Relaxed structures: amorphous Si38Sb30Te32

A learned potential made each cell by melting and quenching, and DFT then relaxed it at 0 K.

A cell of the glass, with its volume free (30 Sb, 38 Si and 32 Te atoms), relaxed in r2SCAN+rVV10:
100
Lattice="14.6532 0 0 0 14.6532 0 0 0 14.6532" pbc="T T T"
Si 0.164 2.55 0.146
Sb 14.141 8.694 0.137
Si 4.275 11.088 0.3
Si 2.441 14.393 0.347
Si 6.834 3.465 0.552
Te 11.004 1.38 0.784
Si 12.672 3.317 0.776
Te 9.712 10.518 0.767
Te 7.277 6.016 1.036
Sb 13.619 11.386 0.983
Si 3.415 1.624 1.421
Te 12.118 7.168 1.547
Si 2.887 12.462 1.613
Te 5.968 9.885 1.705
Si 1.588 2.967 1.93
Te 1.397 5.493 1.928
Sb 9.623 4.883 2.4
Si 11.626 10.68 2.48
Si 7.876 2.964 2.644
Si 1.034 11.404 2.579
Sb 5.349 0.682 2.841
Sb 13.284 4.75 3.025
Te 1.654 9.009 3.069
Sb 5.339 5.949 3.215
Te 9.387 1.024 3.256
Si 4.136 13.105 3.477
Si 12.162 8.659 3.598
Sb 13.289 14.178 3.683
Te 8.513 8.683 3.847
Sb 6.16 11.485 4.017
Te 0.415 2.369 4.065
Te 11.113 12.423 4.234
Si 6.514 3.855 4.372
Si 14.295 8.855 4.619
Si 0.464 12.529 4.557
Sb 2.683 6.03 4.935
Si 6.452 7.691 4.947
Si 9.819 5.312 5.002
Sb 4.875 2.043 5.32
Te 2.603 13.597 5.452
Te 11.636 3.701 5.575
Sb 10.537 7.806 5.575
Te 4.888 9.544 5.648
Te 7.704 0.619 5.873
Sb 2.311 3.428 5.957
Sb 0 6.65 5.985
Si 14.405 10.786 5.993
Si 7.896 4.537 6.158
Sb 13.177 0.795 6.305
Si 6.698 6.407 6.894
Sb 12.167 10.69 7.345
Sb 10.754 14.286 7.277
Te 4.263 5.885 7.431
Si 8.256 2.547 7.452
Te 1.79 10.4 7.454
Te 7.678 11.716 7.8
Si 0.68 8.215 7.951
Te 0.316 14.178 8.031
Sb 10.713 2.31 8.404
Sb 9.136 9.422 8.614
Te 4.613 1.196 8.797
Si 13.376 8.976 8.945
Sb 12.511 12.926 9.187
Te 14.482 3.311 9.327
Te 12.168 6.761 9.254
Sb 6.966 7.561 9.279
Si 6.955 2.073 9.373
Te 1.79 6.885 9.78
Te 4.516 10.471 9.88
Si 7.818 12.606 10.185
Te 8.708 5.573 10.277
Si 14.246 5.647 10.251
Si 7.968 0.284 10.551
Sb 10.081 11.457 10.606
Si 3.712 2.4 10.82
Sb 4.571 4.838 10.95
Te 10.364 0.914 10.994
Si 6.992 3.829 11.053
Te 14.195 10.062 11.085
Si 1.369 2.44 11.18
Te 2.203 13.076 11.206
Sb 0.061 0.2 11.541
Si 6.228 11.396 11.485
Sb 4.551 8.397 11.799
Si 7.042 0.814 12.631
Si 4.769 1.402 12.647
Te 7.141 9.292 12.607
Sb 12.161 8.981 12.682
Sb 14.266 5.865 12.825
Si 3.649 14.053 13.018
Si 1.21 3.816 13.087
Sb 8.426 2.964 13.157
Sb 11.253 11.612 13.303
Te 11.83 4.595 13.394
Si 5.311 12.46 13.357
Sb 3.52 5.02 13.679
Te 2.78 9.43 13.799
Sb 14.575 0.01 14.442
Te 7.296 13.645 14.404
Si 4.648 2.836 14.508

A cell of the glass, with its volume free (30 Sb, 38 Si and 32 Te atoms), relaxed in r2SCAN+rVV10:
100
Lattice="14.4371 0 0 0 14.4371 0 0 0 14.4371" pbc="T T T"
Te 9.745 2.45 0.016
Te 5.941 3.077 0.008
Si 3.497 8.733 0.037
Si 5.029 5.287 0.844
Si 11.967 2.768 1.189
Te 2.61 4.864 1.348
Si 4.429 10.502 1.327
Te 0.055 10.494 1.446
Sb 1.49 7.876 1.465
Te 11.244 13.385 1.492
Te 11.999 6.771 1.576
Sb 3.192 14.154 1.907
Si 6.352 9.332 2.036
Si 6.375 2.149 2.345
Si 8.747 2.105 2.323
Si 7.324 13.012 2.271
Te 8.52 6.016 2.465
Sb 13.004 0.867 2.71
Si 11.824 4.488 2.737
Si 9.214 14.286 2.702
Si 6.055 5.713 2.92
Si 5.571 14.434 3.016
Te 10.27 10.259 3.11
Si 7.683 10.871 3.218
Sb 1.292 12.325 3.264
Si 3.341 10.755 3.426
Si 5.43 7.83 3.674
Te 13.99 4.059 3.901
Sb 9.67 3.798 4.124
Sb 2.821 8.252 4.068
Te 5.414 3.626 4.179
Te 2.032 1.604 4.256
Sb 10.578 7.601 4.535
Si 9.721 13.922 4.915
Si 4.722 11.75 5.098
Te 11.515 1.281 5.233
Si 10.674 11.742 5.23
Si 5.282 14.051 5.284
Si 6.777 10.766 5.389
Si 6.493 8.491 5.703
Te 13.044 12.038 5.82
Te 13.293 8.134 5.906
Si 3.237 0.502 6.1
Sb 7.691 14.391 6.546
Sb 0.078 5.31 6.648
Sb 8.842 8.004 6.775
Te 1.744 12.97 6.78
Si 9.683 10.508 6.932
Sb 7.262 4.89 7.072
Si 3.704 11.426 7.168
Si 7.828 11.85 7.199
Te 11.89 4.521 7.332
Te 4.501 5.566 7.284
Si 5.158 7.987 7.553
Te 2.868 9.091 7.631
Te 0.432 2.388 7.828
Te 3.233 2.02 8.14
Si 12.903 8.76 8.368
Sb 9.375 2.167 8.552
Si 11.081 10.193 8.736
Sb 12.623 12.301 8.908
Sb 6.539 2.484 8.969
Te 0.22 10.372 9.246
Te 4.659 12.639 9.162
Si 6.999 11.726 9.328
Si 7.587 6.092 9.371
Te 1.116 6.203 9.371
Si 11.495 5.597 9.597
Si 6.195 7.931 9.648
Si 13.279 7.062 9.962
Te 10.105 14.338 10.031
Si 9.64 6.884 10.202
Si 7.466 9.717 10.408
Si 9.802 9.222 10.462
Sb 14.432 3.218 10.61
Te 1.594 13.529 10.647
Si 7.906 13.345 10.793
Te 10.69 3.556 10.935
Te 6.656 4.37 11.075
Sb 13.72 0.484 11.31
Te 6.171 0.586 11.355
Sb 4.34 6.927 11.358
Sb 2.721 3.342 11.483
Te 2.96 9.378 12.033
Te 12.278 12.14 12.222
Sb 13.548 8.143 12.336
Sb 9.384 5.731 12.564
Sb 6.51 10.405 12.724
Sb 11.049 9.553 12.773
Sb 0.775 11.943 12.934
Sb 8.685 12.224 13.046
Sb 1.902 5.605 13.103
Sb 12.236 5.785 13.388
Te 2.791 1.428 13.562
Si 5.169 7.151 13.858
Sb 0.241 0.269 14.006
Sb 4.219 12.481 14.074
Te 13.976 3.339 14.201
Sb 7.513 8.232 14.349
Sb 6.77 13.874 14.338

A cell of the glass, with its volume free (30 Sb, 38 Si and 32 Te atoms), relaxed in r2SCAN+rVV10:
100
Lattice="14.4859 0 0 0 14.4859 0 0 0 14.4859" pbc="T T T"
Si 6.794 6.487 0.096
Te 10.85 8.392 0.097
Si 10.634 12.326 0.209
Sb 0.567 12.54 0.373
Si 6.232 2.744 0.461
Sb 2.961 4.675 0.671
Te 0.039 7.498 0.883
Si 3.668 10.385 0.973
Si 7.405 10.209 1.066
Si 5.531 4.848 1.203
Sb 12.671 11.712 1.728
Sb 8.173 7.748 1.947
Sb 8.892 13.364 1.875
Si 14.061 1.246 1.987
Si 2.006 6.575 2.196
Te 3.846 12.614 2.285
Te 10.612 1.033 2.359
Te 13.166 3.515 2.635
Te 6.346 1.721 2.785
Sb 3.644 8.556 2.793
Te 1.938 1.476 2.854
Si 12.618 14.088 2.935
Si 6.422 4.226 3.33
Si 7.071 10.607 3.346
Te 8.779 5.022 3.395
Te 13.077 6.952 3.78
Si 9.119 11.634 3.91
Sb 6.259 8.172 4.072
Sb 11.072 9.892 4.064
Sb 0.674 11.371 4.082
Si 0.948 5.986 4.266
Si 5.409 11.988 4.266
Sb 0.692 3.307 4.82
Si 2.476 9.576 4.876
Sb 4.72 4.978 5.195
Sb 2.008 13.781 5.167
Si 12.43 13.721 5.309
Sb 9.543 2.412 5.417
Sb 6.33 14.083 5.597
Sb 11.229 6.165 5.739
Te 3.744 2.418 5.83
Si 8.693 12.874 5.839
Si 4.258 10.708 5.921
Sb 12.881 11.21 5.953
Si 10.335 0.027 6.22
Te 1.949 7.472 6.154
Te 9.26 8.934 6.152
Sb 12.06 3.494 6.329
Te 14.321 0.311 6.664
Sb 7.516 2.492 7.532
Sb 6.447 5.178 7.501
Te 12.983 7.493 7.612
Te 3.006 12.175 7.594
Te 5.769 9.547 7.653
Si 5.28 13.363 7.935
Te 0.943 4.706 7.965
Si 8.897 11.951 8.008
Sb 10.685 10.023 8.338
Sb 2.857 2.461 8.663
Si 11.355 3.9 8.799
Si 6.69 11.687 8.803
Te 10.138 14.148 8.763
Si 4.557 4.401 9.268
Sb 0.931 9.335 9.34
Si 11.915 6.137 9.436
Te 4.982 0.522 9.715
Sb 13.545 11.513 9.721
Sb 9.16 2.946 9.818
Te 12.894 2.31 10.055
Sb 3.39 6.627 10.065
Sb 9.888 7.494 10.186
Si 0.165 4.144 10.288
Sb 5.956 7.893 10.647
Sb 7.666 5.463 10.718
Te 0.481 13.862 10.805
Si 13.503 6.028 11.133
Si 6.883 11.882 11.168
Te 5.621 3.631 11.438
Si 14.387 8.231 11.435
Te 2.015 3.117 11.583
Te 2.992 11.088 11.623
Te 8.644 10.138 11.785
Te 12.697 10.06 12.026
Te 7.844 14.104 11.952
Te 11.271 13.59 12.61
Si 5.172 11.746 12.72
Si 10.294 6.718 12.751
Te 12.122 5.013 12.999
Sb 3.243 6.608 12.988
Si 13.796 13.822 12.997
Si 8.373 5.425 13.224
Si 5.494 7.889 13.223
Si 1.271 8.296 13.331
Te 4.408 1.404 13.767
Te 8.588 2.989 13.943
Si 1.898 10.489 13.857
Te 14.116 1.654 13.979
Si 5.566 10.006 14.199
Si 9.315 10.456 14.207
Sb 6.141 13.707 14.216

A cell of the glass, with its volume free (30 Sb, 38 Si and 32 Te atoms), relaxed in r2SCAN+rVV10:
100
Lattice="14.6307 0 0 0 14.6307 0 0 0 14.6307" pbc="T T T"
Sb 12.134 9.122 0.154
Sb 1.643 12.57 0.201
Si 9.963 12.804 0.389
Si 6.123 14.164 0.394
Te 9.759 2.804 0.815
Si 7.29 3.345 0.801
Sb 2.267 0.615 0.984
Te 2.504 5.424 1.03
Sb 0.48 7.463 1.052
Te 3.869 9.158 1.244
Sb 7.313 9.599 1.151
Sb 12.425 12.8 1.316
Si 10.117 6.564 2.017
Sb 8.11 13.729 2.022
Si 4.477 14.283 2.047
Sb 12.614 0.927 2.124
Si 6.335 6.231 2.414
Si 4.057 6.968 2.518
Si 11.874 8.004 2.508
Te 13.104 4.172 2.571
Si 10.561 4.363 2.694
Sb 0.671 11.374 2.688
Si 8.184 7.711 2.791
Si 6.372 3.911 2.903
Si 6.926 11.557 2.96
Si 3.098 10.609 3.168
Sb 0.662 1.117 3.344
Si 4.666 12.311 3.313
Te 4.016 3.296 3.601
Sb 13.895 6.742 3.602
Te 10.501 11.706 3.809
Si 4.764 0.911 4.008
Te 10.69 0.639 4.239
Si 11.256 9.376 4.238
Si 9.98 3.05 4.553
Si 7.656 3.325 4.74
Sb 2.63 6.94 4.779
Si 9.043 8.597 4.816
Si 8.289 10.858 4.779
Sb 0.885 13.345 4.795
Si 3.331 9.414 5.16
Sb 3.712 13.62 5.477
Te 6.785 1.107 5.556
Te 13.352 9.812 5.601
Si 7.365 5.16 6.239
Sb 5.819 9.342 6.27
Sb 0.552 3.763 6.443
Sb 11.541 6.174 6.369
Sb 5.081 6.512 6.387
Si 8.962 6.92 6.504
Si 10.973 3.662 6.582
Te 12.967 2.094 6.851
Te 8.172 12.269 6.874
Te 2.243 10.798 7.011
Te 2.213 1.592 7.335
Sb 11.292 9.273 7.458
Sb 0.854 7.626 7.807
Te 12.386 13.125 7.823
Si 10.367 11.625 8.035
Si 4.514 10.639 8.223
Te 7.34 3.883 8.441
Te 7.928 8.315 8.387
Si 0.175 5.216 8.551
Si 9.877 3.504 8.658
Si 12.601 5.993 8.806
Si 4.438 6.025 8.87
Te 5.404 12.8 9.217
Te 9.418 1.09 9.323
Sb 1.192 14.406 9.317
Si 2.755 7.512 9.544
Sb 13.168 8.442 9.548
Sb 3.758 3.559 9.609
Si 11.658 14.599 9.741
Si 3.916 9.427 10.111
Si 10.955 5.037 10.154
Sb 6.679 6.381 10.25
Sb 13.583 1.652 10.351
Te 9.487 11.441 10.401
Sb 1.199 4.191 10.75
Te 10.105 7.286 10.888
Te 2.347 10.954 11.346
Si 4.082 12.819 11.401
Si 11.109 13.083 11.416
Si 1.948 6.543 11.497
Te 2.694 0.299 11.695
Te 5.811 8.827 11.658
Te 11.643 3.552 12.006
Te 13.242 11.856 12.011
Te 4.937 4.413 12.095
Te 14.444 7.605 12.295
Te 9.818 14.433 13.087
Sb 3.89 6.777 13.235
Te 13.932 1.203 13.253
Te 5.746 12.295 13.332
Te 6.295 1.724 13.757
Si 13.936 13.391 13.897
Sb 10.897 6.54 14.065
Sb 13.614 5.433 14.185
Sb 9.605 10.36 14.195
Te 7.034 5.765 14.603

A cell of the glass, with its volume free (30 Sb, 38 Si and 32 Te atoms), relaxed in r2SCAN+rVV10:
100
Lattice="14.4773 0 0 0 14.4773 0 0 0 14.4773" pbc="T T T"
Te 6.573 4.398 0.174
Te 0.339 9.465 0.238
Te 4.76 10.598 0.639
Sb 8.22 12.92 0.617
Te 2.544 3.295 0.839
Si 8.598 5.627 0.825
Te 11.59 11.245 1.159
Sb 14.308 0.533 1.398
Te 10.551 0.975 1.55
Te 8.122 8.015 1.747
Sb 13.023 4.611 1.925
Sb 1.756 5.723 1.863
Te 4.387 6.832 1.936
Sb 5.648 13.336 1.902
Si 12.189 13.547 2.122
Te 7.057 1.484 2.38
Sb 10.133 4.285 2.53
Sb 1.915 13.23 2.471
Sb 3.282 9.334 2.783
Sb 8.948 11.555 3.074
Te 0.065 11.244 3.415
Te 13.56 2.394 3.527
Sb 4.899 3.105 3.735
Te 12.377 7.944 3.774
Si 10.525 6.274 4.112
Si 10.866 13.055 4.069
Si 8.496 7.38 4.186
Te 2.923 1.227 4.657
Sb 6.883 5.376 4.733
Si 7.511 0.59 4.765
Te 5.29 9.476 4.773
Te 6.92 12.648 4.994
Te 10.032 0.768 5.125
Te 1.419 7.592 5.088
Sb 2.432 4.03 5.187
Sb 4.367 6.866 5.434
Si 11.84 11.538 5.682
Sb 8.95 9.318 5.846
Si 14.115 12.039 5.753
Te 14.398 0.055 5.929
Si 6.04 2.097 5.945
Si 11.6 9.188 5.86
Te 10.329 5.255 6.432
Te 13.838 4.089 6.83
Te 3.337 11.783 6.969
Sb 7.104 4.091 7.336
Si 0.792 8.607 7.299
Si 0.951 10.979 7.342
Si 4.305 1.37 7.385
Si 3.199 3.465 7.658
Si 12.958 8.212 7.673
Si 12.329 5.905 7.801
Te 10.463 11.515 7.843
Si 4.38 7.113 8.067
Sb 8.415 7.638 8.139
Si 3.073 14.005 8.178
Si 0.82 0.002 8.334
Sb 11.713 0.64 8.285
Si 4.873 4.869 8.538
Sb 8.841 0.409 8.64
Si 1.077 3.792 8.676
Si 2.198 7.62 8.963
Te 5.942 8.891 8.972
Si 12.01 12.799 9.328
Sb 0.091 12.24 9.487
Te 5.7 1.084 9.692
Si 0.408 1.841 9.792
Si 11.659 5.424 10.019
Si 1.203 5.73 9.998
Si 12.781 8.593 10.033
Sb 8.678 2.84 10.247
Sb 10.127 8.961 10.323
Si 12.669 1.565 10.497
Sb 3.753 13.898 10.713
Si 11.203 3.307 10.789
Sb 2.488 9.457 10.85
Si 13.56 6.468 10.862
Si 8.788 13.672 10.949
Te 5.399 4.767 11.019
Sb 9.388 6.32 11.084
Te 7.05 11.869 11.176
Si 10.931 12.881 11.434
Te 2.058 1.617 11.71
Sb 14.177 10.222 11.768
Sb 2.746 4.749 11.988
Si 12.171 0.164 12.321
Te 8.235 1.153 12.607
Te 3.296 7.572 12.826
Sb 10.858 10.681 12.848
Si 11.158 3.701 13.09
Si 13.787 6.165 13.16
Te 14.111 13.366 13.232
Si 10.123 5.769 13.537
Sb 8.012 10.493 13.468
Si 10.648 1.473 13.586
Sb 13.666 3.597 13.756
Si 1.162 7.186 14.2
Te 4.192 0.156 14.306
Sb 2.586 12.245 14.271
Te 11.905 7.354 14.395

A cell of the glass, with its volume free (30 Sb, 38 Si and 32 Te atoms), relaxed in r2SCAN+rVV10:
100
Lattice="14.5772 0 0 0 14.5772 0 0 0 14.5772" pbc="T T T"
Si 12.57 4.89 0.202
Sb 14.517 0.733 0.368
Sb 7.781 1.107 0.47
Sb 4.012 1.062 0.551
Si 2.346 11.761 0.758
Si 0.226 8.709 0.933
Si 3.634 6.014 0.984
Si 10.505 5.529 1.096
Si 2.129 14.043 1.296
Sb 10.358 0.194 1.375
Te 5.889 4.937 1.387
Si 14.536 5.018 1.458
Si 4.316 10.905 1.698
Si 5.995 12.584 1.814
Si 0.656 10.718 2.068
Si 8.05 11.62 2.243
Si 13.454 12.202 2.276
Te 11.282 7.469 2.406
Te 9.127 4.026 2.577
Si 0.415 7.025 2.563
Sb 3.111 3.023 2.662
Si 2.733 6.924 2.921
Te 0.315 3.129 3.082
Sb 11.266 11.044 3.061
Si 9.593 13.063 3.141
Sb 11.095 2.194 3.35
Te 6.137 0.054 3.387
Te 7.866 9.523 3.595
Sb 3.796 9.179 3.672
Si 2.139 13.86 3.699
Si 1.281 9.905 4.195
Te 14.181 13.721 4.17
Sb 14.145 7.999 4.848
Si 8.268 14.059 4.766
Sb 3.957 12.174 4.893
Te 2.64 1.417 5.052
Te 2.993 5.587 5.149
Si 9.58 1.387 5.329
Te 6.586 4.077 5.461
Te 10.043 6.661 5.786
Si 8.75 10.483 5.805
Te 11.298 10.742 5.845
Si 1.993 11.028 6.121
Te 6.045 8.009 6.177
Te 12.965 3.656 6.354
Si 1.409 7.089 6.529
Si 7.704 12.574 6.519
Sb 5.183 1.169 6.72
Si 8.525 3.002 6.695
Si 8.443 8.351 6.791
Te 11.141 0.176 6.908
Sb 0.824 12.948 7.379
Sb 5.203 12.864 7.415
Sb 5.356 5.543 7.527
Si 9.611 4.927 7.575
Sb 2.803 9.032 7.601
Si 9.072 13.787 8.029
Sb 0.728 3.084 8.227
Si 11.78 4.534 8.382
Si 0.662 5.737 8.396
Te 7.691 1.396 8.564
Te 13.618 11.17 8.58
Te 3.936 2.64 8.75
Te 12.95 6.732 8.96
Si 8.295 8.231 9.088
Te 7.788 5.64 9.296
Te 6.402 9.855 9.409
Sb 0.842 9.321 9.725
Sb 2.398 13.436 9.762
Sb 11.809 2.596 10.102
Te 10.041 12.785 10.083
Te 2.25 6.169 10.409
Te 10.023 8.655 10.726
Sb 3.051 10.871 10.864
Sb 14.33 13.727 10.88
Sb 14.384 3.294 11.123
Sb 8.112 11.034 11.344
Te 12.867 10.167 11.801
Te 6.233 3.176 11.994
Te 6.053 13.181 12.041
Sb 8.326 1.314 12.22
Te 5.254 6.721 12.245
Sb 10.113 3.591 12.264
Si 0.624 1.046 12.412
Te 3.121 1.393 12.458
Si 0.943 6.657 12.619
Sb 12.859 6.466 12.698
Si 14.362 11.909 12.737
Si 1.851 10.934 13.162
Sb 9.171 6.086 13.425
Si 6.728 5.096 13.57
Si 1.73 8.615 13.687
Te 12.037 2.518 14.04
Si 3.937 7.844 14.142
Sb 1.803 4.671 14.194
Sb 12.37 8.735 14.45
Te 8.995 11.45 14.449
Sb 12.784 13.08 14.445
Si 7.053 13.234 14.354
Te 5.683 9.575 14.572
